Relaxed structures: amorphous SiO2/HfO2 with an oxide layer of 75% Ga and 25% Sr

Each slab has the added oxide between SiO2 below and HfO2 above. Learned potentials melted, quenched and relaxed it. DFT then relaxed only its middle, for up to 12 steps.

A slab (Ga6Hf24O107Si24Sr2), relaxed in r2SCAN:
163
Lattice="10.5 0 0 0 10.5 0 0 0 29" pbc="T T F"
O 1.267 0.123 5.388
O 0.49 7.967 5.492
O 6.557 0.323 5.582
O 2.345 2.781 5.56
O 9.202 10.196 5.629
O 3.813 0.568 5.7
O 9.549 5.747 5.88
Si 2.338 1.19 6.017
O 1.743 5.409 6.045
O 5.148 8.707 5.989
Si 0.176 9.542 5.96
O 7.135 4.186 6.206
Si 5.132 10.328 6.245
O 4.388 4.452 6.273
Si 0.481 6.482 6.278
O 7.004 6.656 6.301
Si 2.765 4.144 6.415
Si 7.849 10.387 6.513
Si 8.097 5.47 6.581
Si 6.256 7.944 6.92
Si 5.749 4.013 7.096
O 7.51 8.94 7.184
O 1.971 1.234 7.601
O 0.181 9.492 7.574
O 5.652 2.505 7.65
O 7.8 0.941 7.775
O 5.297 0.058 7.871
O 0.517 6.892 7.852
O 2.685 3.723 7.985
O 8.501 5.274 8.157
O 5.387 7.601 8.251
Si 6.307 1.23 8.422
O 5.978 4.854 8.487
Si 0.326 8.301 8.642
Si 2.272 2.344 8.73
Si 7.34 5.287 9.296
O 1.703 8.445 9.521
O 0.95 2.712 9.586
O 3.353 1.693 9.703
O 9.605 8.11 9.675
O 7.129 6.788 9.919
Si 5.775 7.735 9.858
O 6.422 1.23 10.027
O 5.714 9.308 10.318
O 7.789 4.223 10.408
O 4.943 7.056 11.12
Si 1.753 8.815 11.094
Si 5.789 0.235 11.162
Si 3.07 1.067 11.158
Si 0.621 2.739 11.158
O 9.54 2.382 11.323
Si 9.575 8.489 11.259
O 2.861 9.964 11.309
O 0.327 9.524 11.43
O 8.223 9.302 11.496
Si 8.249 3.345 11.686
O 4.53 1.092 11.785
O 1.765 1.75 11.83
O 0.812 4.196 11.887
O 2.067 7.708 12.214
O 7.028 2.61 12.379
O 9.738 7.335 12.382
Si 5.529 6.795 12.62
O 6.292 10.341 12.651
O 8.873 4.385 12.819
O 6.136 5.364 12.939
Si 7.464 9.278 12.924
O 6.776 7.79 13.076
Si 10.434 4.262 13.264
O 4.275 3.178 13.53
Ga 0.779 7.295 13.503
Ga 6.024 3.594 13.551
O 4.393 7.215 13.722
O 0.276 2.93 14.083
Sr 3.042 9.594 14.07
O 0.103 5.582 14.219
O 8.305 9.71 14.169
O 0.794 8.901 14.45
Sr 8.017 6.053 14.612
O 2.207 6.465 14.839
Ga 3.582 2.692 15.045
O 6.966 3.789 15.147
Si 3.791 6.697 15.147
Ga 9.74 9.463 15.234
O 2.533 1.169 15.45
Hf 0.635 2.183 15.904
Ga 1.231 5.267 15.942
O 4.47 5.455 15.878
O 2.365 3.745 16.028
O 9.163 7.864 16.006
O 3.864 8.026 16.099
O 9.86 0.606 16.16
O 4.807 2.249 16.438
O 10.326 4.148 16.574
Ga 6.516 3.064 16.74
O 8.181 2.594 17.61
Hf 3.897 4.487 17.641
O 2.123 6.002 17.594
O 7.588 6.144 17.62
Hf 3.454 1.041 17.664
O 1.283 1.656 17.706
O 7.633 9.712 17.782
Hf 8.708 7.906 17.917
O 2.569 9.625 17.925
O 5.847 4.237 18.021
Hf 3.499 7.791 18.087
Hf 8.902 4.528 18.215
Hf 8.973 0.725 18.291
O 10.1 9.313 18.422
O 3.311 2.804 18.534
O 9.964 6.415 18.534
O 5.036 0.371 18.557
O 5.289 8.125 18.805
O 4.303 5.976 18.906
O 10.486 4.08 19.333
Hf 6.337 6.085 19.305
Hf 6.381 9.757 19.403
Hf 1.423 2.621 19.5
Hf 1.131 5.926 19.477
Hf 1.198 9.851 19.461
O 10.423 1.026 19.664
O 2.104 7.828 19.758
O 7.601 7.823 19.806
O 7.744 0.713 19.876
O 2.517 0.843 19.924
O 7.763 4.685 19.857
O 2.369 4.448 19.975
O 6.442 6.133 21.544
O 1.199 2.634 21.554
O 6.445 2.639 21.559
O 1.19 6.138 21.558
O 1.192 9.628 21.56
O 6.445 9.629 21.553
O 8.972 2.636 21.748
O 3.716 6.133 21.746
O 3.72 9.631 21.747
O 3.723 2.632 21.753
O 8.97 6.136 21.757
O 8.971 9.637 21.761
Hf 2.608 0.882 22.039
Hf 7.859 0.886 22.043
Hf 2.606 4.383 22.037
Hf 7.855 4.386 22.038
Hf 2.602 7.883 22.041
Hf 7.857 7.885 22.038
Hf 5.191 2.633 23.142
Hf 10.442 2.635 23.137
Hf 5.193 6.132 23.129
Hf 10.441 6.135 23.145
Hf 5.191 9.63 23.135
Hf 10.443 9.634 23.147
O 1.236 0.885 23.51
O 6.484 0.882 23.511
O 1.235 4.386 23.51
O 6.485 4.389 23.51
O 1.234 7.885 23.519
O 6.484 7.879 23.506
O 4.045 0.881 23.566
O 9.296 0.891 23.571
O 4.044 4.384 23.563
O 9.294 4.383 23.567
O 4.044 7.883 23.562
O 9.293 7.886 23.572

A slab (Ga6Hf24O107Si24Sr2), relaxed in r2SCAN:
163
Lattice="10.5 0 0 0 10.5 0 0 0 29" pbc="T T F"
O 7.506 3.908 5.229
O 5.923 6.235 5.419
O 10.264 2.8 5.507
Si 8.931 3.667 6.016
Si 6.281 4.722 5.991
O 3.517 6.931 6.048
O 1.143 0.468 6.137
O 2.437 2.69 6.143
O 4.933 3.802 6.063
O 5.306 8.948 6.061
O 9.44 5.187 6.326
Si 5.055 7.336 6.285
O 4.754 1.205 6.355
Si 0.943 2.064 6.422
O 1.452 8.335 6.543
Si 3.985 2.627 6.692
O 1.377 5.684 6.868
Si 4.836 10.209 7.02
Si 2.263 7.018 7.051
Si 1.723 9.815 7.122
O 8.547 2.899 7.398
O 3.308 9.922 7.447
O 6.855 5.044 7.48
Si 10.419 5.594 7.547
O 5.298 7.05 7.872
O 0.447 2.175 7.992
O 3.798 2.827 8.296
O 10.167 6.987 8.323
O 5.816 10.239 8.325
Si 6.586 6.3 8.464
O 7.691 7.498 8.529
O 1.031 9.946 8.544
Si 9.658 3 8.577
O 2.628 7.058 8.632
O 10.247 4.505 8.729
Si 9.072 7.489 9.374
Si 5.998 0.366 9.797
O 5.467 1.859 9.771
Si 3.891 2.286 9.782
O 6.371 5.595 9.893
O 9.177 9.003 9.889
O 2.782 1.088 10.009
O 9.006 2.559 9.953
Si 1.751 10.271 10.007
Si 3.018 7.388 10.168
O 7.486 0.309 10.414
O 2.404 8.869 10.474
O 4.59 7.598 10.574
O 9.144 6.614 10.715
O 4.006 3.467 10.901
O 5.005 10.188 10.878
Ga 5.687 4.368 10.982
O 2.524 6.153 11.072
Si 8.14 9.467 11.053
O 0.735 0.085 11.249
Si 8.492 2.999 11.429
O 6.873 8.524 11.447
Si 5.245 8.723 11.54
O 6.903 3.183 11.633
O 9.284 4.329 11.874
Si 9.107 5.896 12.154
O 8.986 1.811 12.384
O 9.067 9.526 12.375
Ga 3.19 5.356 12.551
Si 0.111 9.944 12.597
O 5.189 5.167 12.66
O 7.672 6.214 12.839
O 10.416 6.344 13.031
O 4.567 8.885 12.976
O 0.994 8.747 13.262
Sr 4.55 2.05 13.352
O 2.745 3.831 13.362
Si 6.386 5.754 13.749
O 0.104 0.49 13.848
O 2.591 6.751 13.76
Si 9.503 1.736 13.905
Si 0.988 7.22 13.868
O 10.322 3.004 14.395
Ga 4.115 7.87 14.419
Ga 1.609 3.205 14.639
O 5.574 6.848 14.576
O 8.261 1.319 14.816
O 7.018 4.743 14.832
O 2.679 1.712 15.034
O 0.618 7.25 15.43
O 5.391 1.851 15.6
O 3.585 8.748 15.892
Sr 1.43 10.066 15.859
O 1.491 3.994 16.292
Hf 7.251 1.638 16.456
O 7.852 7.307 16.504
Hf 7.625 5.356 16.667
Hf 3.765 2.296 16.762
Hf 0.748 5.984 17.066
O 7.022 3.425 17.237
O 9.556 4.758 17.156
O 2.7 6.477 17.278
O 6.846 10.474 17.437
O 9.225 1.804 17.506
O 4.121 4.024 17.466
Ga 7.45 8.669 17.623
O 2.002 1.624 17.724
Hf 0.38 3.057 17.848
O 6.056 5.62 17.936
Hf 3.622 8.194 17.887
O 2.135 9.467 18.101
O 9.166 9.508 18.149
O 4.811 1.652 18.391
O 5.612 8.603 18.465
O 0.201 7.091 18.572
Ga 3.165 5.18 18.701
O 1.342 4.592 18.775
Hf 5.908 3.551 18.948
Hf 8.988 0.85 19.335
O 7.771 7.424 19.271
Hf 5.796 0.164 19.375
O 7.166 1.855 19.434
O 3.958 6.857 19.392
Hf 1.971 0.44 19.453
O 0.298 1.88 19.556
Hf 5.986 6.583 19.644
Hf 9.549 8.178 19.608
O 4.256 4.341 19.974
O 7.122 4.734 20.015
O 0.334 9.831 20.041
O 3.877 10.125 19.958
O 7.59 9.907 20.075
O 2.212 0.712 21.632
O 5.713 0.717 21.632
O 9.213 0.712 21.633
O 2.211 5.96 21.616
O 5.709 5.964 21.615
O 9.215 5.96 21.619
O 2.212 3.43 21.816
O 5.714 3.435 21.819
O 9.216 3.431 21.814
O 2.211 8.685 21.823
O 5.713 8.689 21.826
O 9.211 8.685 21.823
Hf 0.464 4.547 22.098
Hf 3.962 4.546 22.097
Hf 7.466 4.547 22.095
Hf 0.462 9.799 22.115
Hf 3.962 9.799 22.114
Hf 7.463 9.801 22.116
Hf 2.213 1.962 23.214
Hf 5.714 1.965 23.214
Hf 9.215 1.965 23.213
Hf 2.211 7.206 23.205
Hf 5.712 7.207 23.205
Hf 9.212 7.208 23.206
O 0.466 0.665 23.59
O 3.964 0.665 23.589
O 7.464 0.667 23.591
O 0.463 3.109 23.632
O 3.962 3.108 23.63
O 7.466 3.11 23.629
O 0.465 5.911 23.575
O 3.961 5.91 23.573
O 7.461 5.912 23.569
O 0.46 8.353 23.636
O 3.96 8.351 23.634
O 7.463 8.353 23.638

A slab (Ga6Hf24O107Si24Sr2), relaxed in r2SCAN:
163
Lattice="10.5 0 0 0 10.5 0 0 0 29" pbc="T T F"
O 0.204 5.249 5.484
O 2.096 7.242 5.617
O 9.776 2.42 5.739
O 10 7.893 5.84
O 7.37 8.236 5.822
O 7.091 1.838 5.884
O 8.949 10.359 5.948
O 4.869 7.239 5.953
Si 0.604 6.722 6.105
Si 10.411 3.842 6.321
Si 8.625 1.405 6.371
Si 8.78 8.806 6.421
O 4.255 3.054 6.489
Si 3.409 7.758 6.462
O 3.461 9.398 6.486
Si 6.324 7.329 6.675
Si 5.748 2.313 6.772
O 1.421 3.504 6.904
O 7.015 5.874 6.864
O 9.135 4.276 7.233
O 5.224 0.851 7.293
Si 2.862 2.906 7.41
Si 3.783 0.12 7.518
O 2.651 1.291 7.48
O 6.499 3.457 7.644
Si 7.624 4.631 7.688
O 0.657 6.54 7.722
O 3.221 7.095 7.94
O 8.755 1.414 8.014
O 6.136 8.044 8.138
O 8.639 8.682 8.069
Si 1.826 6.92 8.763
O 3.176 3.6 8.869
Si 7.291 8.768 9.028
O 3.758 9.966 8.979
O 7.843 4.937 9.252
O 7.026 10.352 9.276
Si 8.05 1.115 9.471
O 1.861 5.555 9.75
O 1.38 8.026 9.823
O 7.319 2.463 10.132
Si 2.45 4.136 10.181
O 7.427 8.13 10.478
Si 7.738 4.026 10.552
Si 3.848 10.02 10.597
O 9.082 0.79 10.674
O 1.53 2.915 10.792
O 3.462 1.11 10.92
O 5.368 9.697 11.052
O 9.099 4.209 11.362
O 3.558 4.26 11.375
O 6.488 4.503 11.472
Si 2.054 1.603 11.631
O 5.416 6.997 11.573
Ga 1.657 7.989 11.642
Si 6.234 8.413 11.576
O 2.992 9.172 11.611
O 0.871 0.487 11.728
Si 9.831 0.946 12.102
Sr 5.399 2.316 12.405
Si 6.085 5.783 12.448
O 2.461 6.362 12.524
O 10.133 2.405 12.766
Si 3.356 5.061 12.797
Si 9.52 3.934 12.932
O 6.836 8.759 12.979
O 2.543 1.769 13.164
O 0.64 8.075 13.159
O 9.2 0.059 13.295
O 4.88 5.101 13.31
O 7.199 6.324 13.405
O 10.496 5.032 13.54
O 8.189 3.746 13.794
O 2.586 4.184 13.905
Ga 1.067 6.449 13.91
O 6.263 0.769 13.966
Ga 7.563 10.022 14.027
Si 2.823 2.698 14.511
O 4.387 2.48 14.798
Sr 0.819 10.478 14.793
Ga 6.576 7.347 14.899
O 4.72 7.594 14.871
O 2.204 6.493 15.384
Ga 7.802 4.196 15.5
O 7.428 8.957 15.533
Ga 5.688 1.435 15.566
O 1.826 2.213 15.635
Si 3.335 7.709 15.654
O 2.54 9.128 15.659
O 7.088 2.563 15.883
O 7.125 5.841 15.876
O 5.858 0.697 17.267
O 8.617 4.129 17.283
O 3.483 7.504 17.294
O 0.678 0.357 17.357
O 3.319 4.106 17.435
O 8.436 0.584 17.532
O 0.833 4.175 17.492
O 3.212 0.644 17.554
O 0.934 7.601 17.612
O 6.116 7.604 17.575
O 8.625 7.569 17.556
Hf 2.144 2.412 17.747
Hf 7.462 9.256 17.746
O 6.152 4.126 17.81
Hf 2.085 5.806 17.773
Hf 2.107 9.389 17.814
Hf 7.377 2.363 17.917
Hf 7.359 5.905 17.93
Hf 4.667 0.612 19.026
Hf 9.953 0.563 18.993
Hf 10.006 4.112 18.998
Hf 10.011 7.588 19.05
Hf 4.645 4.141 19.066
Hf 4.767 7.609 19.051
O 3.547 5.91 19.217
O 3.588 9.29 19.216
O 3.595 2.388 19.267
O 8.893 2.404 19.254
O 8.871 5.786 19.308
O 8.866 9.328 19.27
O 0.891 2.293 19.381
O 6.135 9.438 19.394
O 6.115 2.182 19.502
O 0.896 5.816 19.476
O 0.877 9.392 19.498
O 6.077 5.94 19.552
O 4.976 0.596 21.158
O 10.228 0.597 21.157
O 4.976 4.096 21.16
O 10.227 4.096 21.155
O 4.977 7.595 21.156
O 10.226 7.602 21.156
O 2.255 7.601 21.349
O 2.256 0.6 21.352
O 7.506 0.594 21.357
O 2.255 4.099 21.353
O 7.503 4.093 21.353
O 7.505 7.597 21.355
Hf 1.141 2.349 21.64
Hf 6.39 2.343 21.643
Hf 6.391 5.845 21.642
Hf 1.141 5.851 21.637
Hf 6.39 9.346 21.643
Hf 1.138 9.351 21.638
Hf 3.724 0.597 22.743
Hf 8.978 0.595 22.745
Hf 3.727 4.098 22.745
Hf 8.978 4.095 22.74
Hf 3.724 7.599 22.74
Hf 8.977 7.598 22.743
O 5.021 2.346 23.117
O 10.272 2.349 23.113
O 5.023 5.85 23.116
O 10.273 5.85 23.11
O 5.015 9.346 23.11
O 10.269 9.351 23.112
O 7.831 2.346 23.17
O 2.579 2.35 23.169
O 7.833 5.845 23.165
O 2.581 5.851 23.164
O 7.826 9.346 23.176
O 2.574 9.35 23.168

A slab (Ga6Hf24O107Si24Sr2), relaxed in r2SCAN:
163
Lattice="10.5 0 0 0 10.5 0 0 0 29" pbc="T T F"
O 7.592 0.254 5.475
O 5.003 0.852 5.466
O 8.409 8.034 5.481
O 10.147 10.115 5.701
O 2.281 0.068 5.752
O 4.732 4.597 5.915
O 7.334 5.437 5.853
O 6.743 2.852 6.021
Si 8.635 9.6 6.003
Si 6.46 1.243 6.136
O 3.147 2.494 6.219
O 2.041 4.934 6.189
Si 3.574 0.929 6.264
O 9.927 5.965 6.286
Si 8.407 6.592 6.311
Si 6.264 4.363 6.471
Si 3.355 4.049 6.604
Si 0.918 10.482 6.65
Si 0.693 5.272 7.057
O 0.814 1.424 7.372
O 8.428 9.501 7.612
O 3.861 0.274 7.74
O 6.341 0.931 7.728
O 0.218 3.897 7.721
O 7.872 6.981 7.803
O 5.873 8.886 7.919
O 0.94 9.397 7.854
O 6.105 4.55 8.102
O 3.555 4.084 8.229
O 1.153 6.205 8.284
Si 7.405 8.448 8.308
Si 5.293 10.36 8.38
Si 0.314 2.493 8.463
O 9.287 2.164 8.856
Si 4.897 4.13 9.143
Si 0.611 9.173 9.435
O 1.353 2.663 9.665
O 5.531 2.786 9.817
Si 0.643 6.116 9.843
O 9.841 10.13 9.785
O 7.614 8.557 9.9
O 5.009 0.089 9.954
O 0.22 7.704 10.009
Si 9.288 1.104 10.129
O 9.867 5.14 10.208
O 4.507 5.237 10.253
O 1.888 9.633 10.36
O 7.761 1.089 10.665
O 1.878 5.594 10.713
O 7.524 6.1 10.757
Si 6.679 2.331 10.9
O 7.702 3.555 11.146
O 3.348 7.572 11.137
Si 1.417 2.239 11.213
Si 8.571 4.966 11.226
Si 7.393 7.638 11.226
Si 4.351 0.795 11.271
O 10.419 1.445 11.333
O 2.917 1.551 11.286
Si 3.393 5.909 11.286
Si 2.625 8.901 11.621
O 5.898 7.855 11.72
O 5.604 1.611 11.959
O 3.943 9.917 12.134
O 1.296 3.341 12.342
O 8.432 7.952 12.465
O 3.671 5.448 12.748
O 8.998 5.145 12.753
O 1.694 8.87 12.923
Ga 5.29 8.8 13.061
Sr 9.683 10.118 13.173
Ga 8.455 6.538 13.774
Si 1.341 3.397 13.983
O 6.488 9.582 14.165
O 2.806 2.871 14.385
O 4.292 8.104 14.421
O 0.135 2.364 14.47
O 8.249 1.495 14.58
O 1 4.825 14.6
Ga 2.544 8.759 14.634
Sr 4.511 4.87 14.803
O 6.919 6.201 14.836
Ga 6.637 0.738 15.061
O 5.199 1.789 15.099
O 2.323 0.014 15.175
O 9.512 6.947 15.238
Ga 3.462 1.508 15.448
Si 9.265 2.484 15.389
O 10.204 9.776 15.384
O 8.636 3.923 15.714
O 1.721 7.626 15.715
Hf 5.77 8.342 16.062
Hf 1.072 5.934 16.246
Ga 9.169 8.516 16.259
O 7.147 10.162 16.482
Hf 7.888 5.612 16.597
Hf 0.919 0.282 16.745
O 2.885 5.036 16.662
O 9.836 1.858 16.844
O 4.41 9.553 16.78
O 2.362 1.792 16.935
O 4.936 6.814 17.003
O 7.616 7.699 16.957
O 9.781 5.754 17.474
O 6.593 4.677 17.806
O 9.581 9.547 17.81
O 4.691 2.391 18.08
O 1.791 9.456 18.065
Hf 3.612 5.974 18.291
O 1.637 6.406 18.319
O 7.535 1.976 18.394
Hf 7.601 10.45 18.376
Hf 3.974 9.518 18.702
Hf 2.684 2.459 18.819
O 0.869 1.13 18.87
Hf 9.787 2.448 18.881
O 0.941 3.724 18.879
Hf 6.087 3.218 18.998
O 5.936 9.779 18.97
Hf 0.072 5.71 19.319
Hf 0.296 9.508 19.446
O 3.803 4.279 19.5
O 3.723 7.7 19.5
O 3.432 0.724 19.625
O 9.033 4.213 19.625
O 9.155 0.553 19.691
O 9.978 7.678 19.698
O 2.135 2.459 21.223
O 7.384 2.462 21.234
O 2.132 5.963 21.227
O 7.38 5.965 21.24
O 2.131 9.454 21.223
O 7.378 9.458 21.236
O 4.664 2.458 21.424
O 9.911 2.46 21.428
O 4.663 5.958 21.421
O 9.909 5.96 21.428
O 4.66 9.456 21.429
O 9.907 9.455 21.432
Hf 3.55 0.707 21.706
Hf 8.799 0.708 21.718
Hf 3.549 4.207 21.706
Hf 8.796 4.208 21.721
Hf 3.546 7.706 21.709
Hf 8.793 7.708 21.722
Hf 0.889 2.456 22.811
Hf 6.134 2.457 22.818
Hf 0.883 5.957 22.814
Hf 6.128 5.957 22.821
Hf 0.887 9.454 22.813
Hf 6.132 9.456 22.821
O 2.182 0.704 23.177
O 4.987 0.708 23.24
O 7.429 0.709 23.189
O 10.242 0.708 23.241
O 2.182 4.203 23.18
O 4.985 4.21 23.238
O 7.428 4.205 23.195
O 10.241 4.21 23.242
O 2.182 7.71 23.187
O 4.985 7.704 23.24
O 7.428 7.712 23.201
O 10.24 7.705 23.245

A slab (Ga6Hf24O107Si24Sr2), relaxed in r2SCAN:
163
Lattice="10.5 0 0 0 10.5 0 0 0 29" pbc="T T F"
O 1.678 7.81 5.329
O 2.26 10.498 5.561
O 1.025 2.388 5.771
O 1.518 5.007 5.827
O 9.948 6.637 5.794
O 4.038 8.484 5.981
O 7.526 5.428 6.1
Si 1.042 6.544 6.11
Si 2.509 8.99 6.087
Si 2.102 1.363 6.437
O 3.497 2.172 6.427
O 5.747 3.474 6.501
Si 0.705 3.779 6.546
O 9.637 4.157 6.52
O 5.216 6.1 6.461
O 5.687 0.768 6.587
Si 9.001 5.64 6.648
Si 6.244 4.941 6.947
Si 4.978 2.168 7.041
Si 4.938 7.596 6.989
O 6.199 8.6 7.261
O 2.074 9.091 7.639
O 1.365 6.654 7.709
Si 6.011 10.142 7.728
O 1.629 1.094 7.985
O 0.963 3.523 8.148
O 8.922 6.267 8.14
O 7.383 0.137 8.396
O 9.574 1.588 8.445
O 4.189 7.248 8.357
O 6.573 4.87 8.554
Si 1.471 7.997 8.635
O 4.911 2.234 8.684
Si 0.591 2.062 8.789
O 4.709 10.22 8.754
O 10.448 8.305 9.062
Si 8.236 1.189 9.264
Si 9.534 6.999 9.415
O 7.573 2.664 9.482
Si 4.533 1.005 9.737
Si 6.794 3.986 9.938
Si 3.942 7.473 9.931
O 2.412 8.1 9.982
O 10.465 5.915 10.216
O 0.574 2.086 10.402
O 8.35 7.446 10.422
O 3.199 0.952 10.525
O 8.436 0.562 10.73
O 5.804 0.809 10.75
O 3.783 6.062 10.672
O 5.008 8.347 10.797
O 7.709 4.949 10.9
O 5.668 3.534 11.056
Si 7.961 6.386 11.597
Si 7.107 0.551 11.653
Si 0.144 5.547 11.784
O 2.972 4.022 11.863
Si 0.282 2.34 11.978
Si 3.084 5.615 12.067
O 0.15 3.987 12.171
Si 5.903 8.403 12.193
Sr 2.642 9.989 12.227
O 1.549 6.195 12.255
O 7.023 9.564 12.251
O 6.696 6.991 12.382
O 9.292 6.134 12.541
Si 5.697 2.857 12.553
O 1.702 1.812 12.68
O 6.943 1.783 12.723
O 9.619 1.764 12.84
O 4.306 2.081 12.955
Si 2.888 2.869 12.979
O 3.947 6.081 13.322
O 4.865 8.792 13.35
O 6.006 3.925 13.708
Sr 8.642 3.425 14.217
O 2.337 8.444 14.208
O 2.537 3.582 14.365
Ga 3.911 7.567 14.355
O 10.148 9.065 14.977
Ga 5.378 4.267 15.434
Ga 1.075 8.091 15.416
O 7.432 7.98 15.732
O 7.118 5.004 15.75
Hf 1.86 4.461 15.948
O 0.756 6.236 15.856
O 3.854 5.3 15.996
O 4.62 7.828 16.05
O 0.221 3.12 16.091
Ga 8.855 9.298 16.146
O 4.857 2.688 16.248
Ga 6.032 9.072 16.363
O 7.398 10.496 16.43
Hf 7.495 6.407 17.058
O 1.653 8.301 17.252
O 2.377 3.087 17.41
O 9.768 0.057 17.469
O 5.054 10.294 17.451
O 2.21 0.574 17.644
Hf 0.479 1.794 17.573
Hf 4.079 1.674 17.707
O 9.234 5.445 17.691
Hf 4.128 6.583 17.672
O 9.101 8.004 17.744
O 5.759 5.405 17.798
Ga 7.523 1.152 17.92
O 2.201 5.657 17.883
Hf 0.385 6.768 17.997
O 6.223 7.874 18.102
O 8.854 2.425 18.151
O 6.135 2.211 18.518
O 3.755 8.152 19.013
Hf 2.148 9.49 18.966
O 0.572 2.958 19.228
Hf 2.281 4.113 19.236
Hf 9.299 4.105 19.199
Hf 5.418 9.341 19.224
Hf 9.47 9.469 19.176
Hf 5.656 4.04 19.278
O 3.907 2.894 19.362
O 7.483 10.354 19.435
O 0.53 8.172 19.479
O 3.899 0.147 19.691
O 0.495 0.213 19.692
O 7.486 4.94 19.712
O 0.416 5.431 19.676
O 4.023 5.401 19.668
O 2.213 4.187 21.336
O 5.715 4.187 21.337
O 9.215 4.189 21.339
O 2.215 9.437 21.325
O 5.712 9.439 21.325
O 9.215 9.442 21.323
O 2.214 1.463 21.519
O 5.714 1.464 21.523
O 9.214 1.468 21.521
O 2.215 6.711 21.53
O 5.715 6.712 21.529
O 9.215 6.714 21.519
Hf 0.463 0.349 21.807
Hf 3.963 0.347 21.805
Hf 7.464 0.35 21.806
Hf 0.463 5.596 21.82
Hf 3.964 5.597 21.821
Hf 7.465 5.596 21.821
Hf 2.214 2.929 22.915
Hf 5.714 2.929 22.917
Hf 9.214 2.93 22.919
Hf 2.215 8.185 22.912
Hf 5.715 8.186 22.911
Hf 9.215 8.184 22.906
O 0.464 1.78 23.338
O 3.962 1.78 23.335
O 7.464 1.78 23.339
O 0.465 4.223 23.292
O 3.963 4.222 23.29
O 7.463 4.222 23.293
O 0.46 7.035 23.341
O 3.965 7.036 23.344
O 7.468 7.036 23.341
O 0.463 9.475 23.277
O 3.962 9.476 23.279
O 7.461 9.475 23.275

A slab (Ga6Hf24O107Si24Sr2), relaxed in r2SCAN:
163
Lattice="10.5 0 0 0 10.5 0 0 0 29" pbc="T T F"
O 0.426 2.668 5.286
O 3.056 2.138 5.409
O 5.72 2.302 5.351
O 8.345 2.953 5.439
O 6.562 4.777 5.917
Si 6.883 3.196 6.046
Si 9.728 3.36 6.147
Si 4.426 1.811 6.199
Si 1.737 2.535 6.242
O 4.343 6.039 6.241
O 10.031 4.957 6.272
O 3.531 8.483 6.32
O 1.696 6.511 6.42
O 4.562 0.267 6.576
Si 3.181 6.99 6.821
O 1.871 3.975 7.011
Si 5.746 5.693 6.966
Si 0.891 5.282 7.112
O 1.403 1.349 7.318
Si 4.098 9.515 7.442
O 6.633 6.939 7.454
O 4.299 2.592 7.622
O 6.863 2.815 7.641
O 9.836 2.84 7.701
O 9.449 0.381 8.176
Si 0.095 1.511 8.274
O 5.412 4.876 8.327
O 5.341 8.984 8.332
Si 5.512 3.273 8.441
O 3.284 7.019 8.456
O 7.892 8.933 8.503
O 2.936 9.624 8.594
O 0.522 5.616 8.65
Si 6.588 8.017 8.658
Si 8.407 10.232 9.241
O 0.997 8.06 9.389
Si 2.616 8.255 9.37
O 7.202 0.677 9.699
O 0.574 1.912 9.711
Si 0.319 6.665 9.879
O 5.544 2.709 9.972
O 9.257 6.835 10.244
O 6.772 7.571 10.207
O 8.967 9.431 10.687
Si 6.303 1.466 10.841
Sr 3.239 4.402 10.783
O 3.32 8.254 10.758
Si 8.185 7.781 11.001
O 1.143 6.2 11.208
Si 0.842 1.884 11.328
O 0.796 0.241 11.538
O 5.191 0.558 11.561
O 2.146 2.647 11.69
O 4.441 6.035 11.76
O 7.382 2.06 11.857
O 9.966 2.492 11.97
Si 10.083 9.845 12.047
Si 3.957 7.492 12.075
O 0.185 8.392 12.357
O 8.036 7.862 12.551
O 5.053 8.553 12.579
Si 1.118 7.056 12.688
Si 8.709 1.904 12.818
O 9.14 0.27 12.985
O 2.625 7.485 13.048
Si 5.067 10.129 12.98
O 8.394 5.553 13.569
O 6.482 10.437 13.678
O 0.513 6.091 13.779
O 3.728 10.432 13.82
O 8.425 2.791 14.11
Si 8.178 7.091 14.064
Ga 9.583 4.459 14.435
O 0.4 3.312 14.806
O 6.79 7.254 14.832
O 9.336 7.967 14.872
O 1.126 0.719 15.151
Ga 2.622 9.976 15.174
O 1.252 8.679 15.271
O 2.86 2.814 15.415
Ga 6.848 10.129 15.411
Sr 6.497 3.38 15.485
Si 1.313 2.321 15.634
O 4.89 5.262 15.584
Ga 0.4 6.872 15.576
Ga 10.284 9.722 15.742
Ga 3.245 4.537 15.875
O 9.434 5.549 15.964
O 1.944 5.835 16.047
O 8.62 10.473 16.054
O 6.104 1.146 16.219
O 5.458 9.075 16.185
Hf 5.541 7.027 16.401
O 3.207 10.217 16.93
O 0.981 2.168 17.257
O 0.271 7.238 17.541
O 7.593 4.059 17.596
Hf 5.25 0.143 17.716
O 7.021 6.746 17.702
O 3.843 7.173 17.677
O 0.096 9.987 17.74
O 3.302 4.354 17.762
Hf 8.876 5.635 17.908
O 7.104 9.443 18.035
O 0.219 4.695 18.068
Hf 1.9 5.866 18.11
Hf 8.548 0.321 18.2
Hf 1.964 0.631 18.272
O 3.923 1.519 18.479
O 6.766 1.354 18.73
O 9.19 1.991 19.12
Hf 0.189 8.417 19.265
Hf 0.222 3.238 19.398
Hf 7.273 3.172 19.352
Hf 3.584 3.254 19.4
O 8.975 7.15 19.394
Hf 7.133 8.017 19.431
Hf 3.859 7.986 19.531
O 1.882 7.23 19.604
O 5.088 9.606 19.594
O 1.807 2.02 19.726
O 5.443 3.97 19.792
O 8.979 9.698 19.83
O 1.857 9.753 19.753
O 8.884 4.467 19.855
O 1.974 4.563 19.895
O 5.479 7.01 19.939
O 0.155 3.303 21.516
O 3.657 3.303 21.513
O 7.165 3.301 21.517
O 0.155 8.555 21.506
O 3.656 8.555 21.506
O 7.16 8.55 21.508
O 0.155 0.582 21.7
O 3.659 0.581 21.702
O 7.158 0.578 21.697
O 0.153 5.829 21.708
O 3.655 5.828 21.709
O 7.158 5.827 21.709
Hf 1.903 4.714 21.999
Hf 5.406 4.716 22
Hf 8.905 4.71 22.003
Hf 1.905 9.967 21.986
Hf 5.407 9.964 21.99
Hf 8.906 9.961 21.986
Hf 0.155 2.046 23.096
Hf 7.159 2.043 23.095
Hf 3.658 2.05 23.095
Hf 0.154 7.302 23.092
Hf 3.653 7.303 23.093
Hf 7.156 7.3 23.095
O 1.906 0.9 23.515
O 5.41 0.899 23.518
O 8.904 0.895 23.516
O 1.907 3.341 23.47
O 5.405 3.342 23.47
O 8.907 3.338 23.478
O 1.903 6.153 23.523
O 5.405 6.155 23.522
O 8.903 6.151 23.525
O 1.902 8.594 23.458
O 5.402 8.596 23.464
O 8.906 8.593 23.464
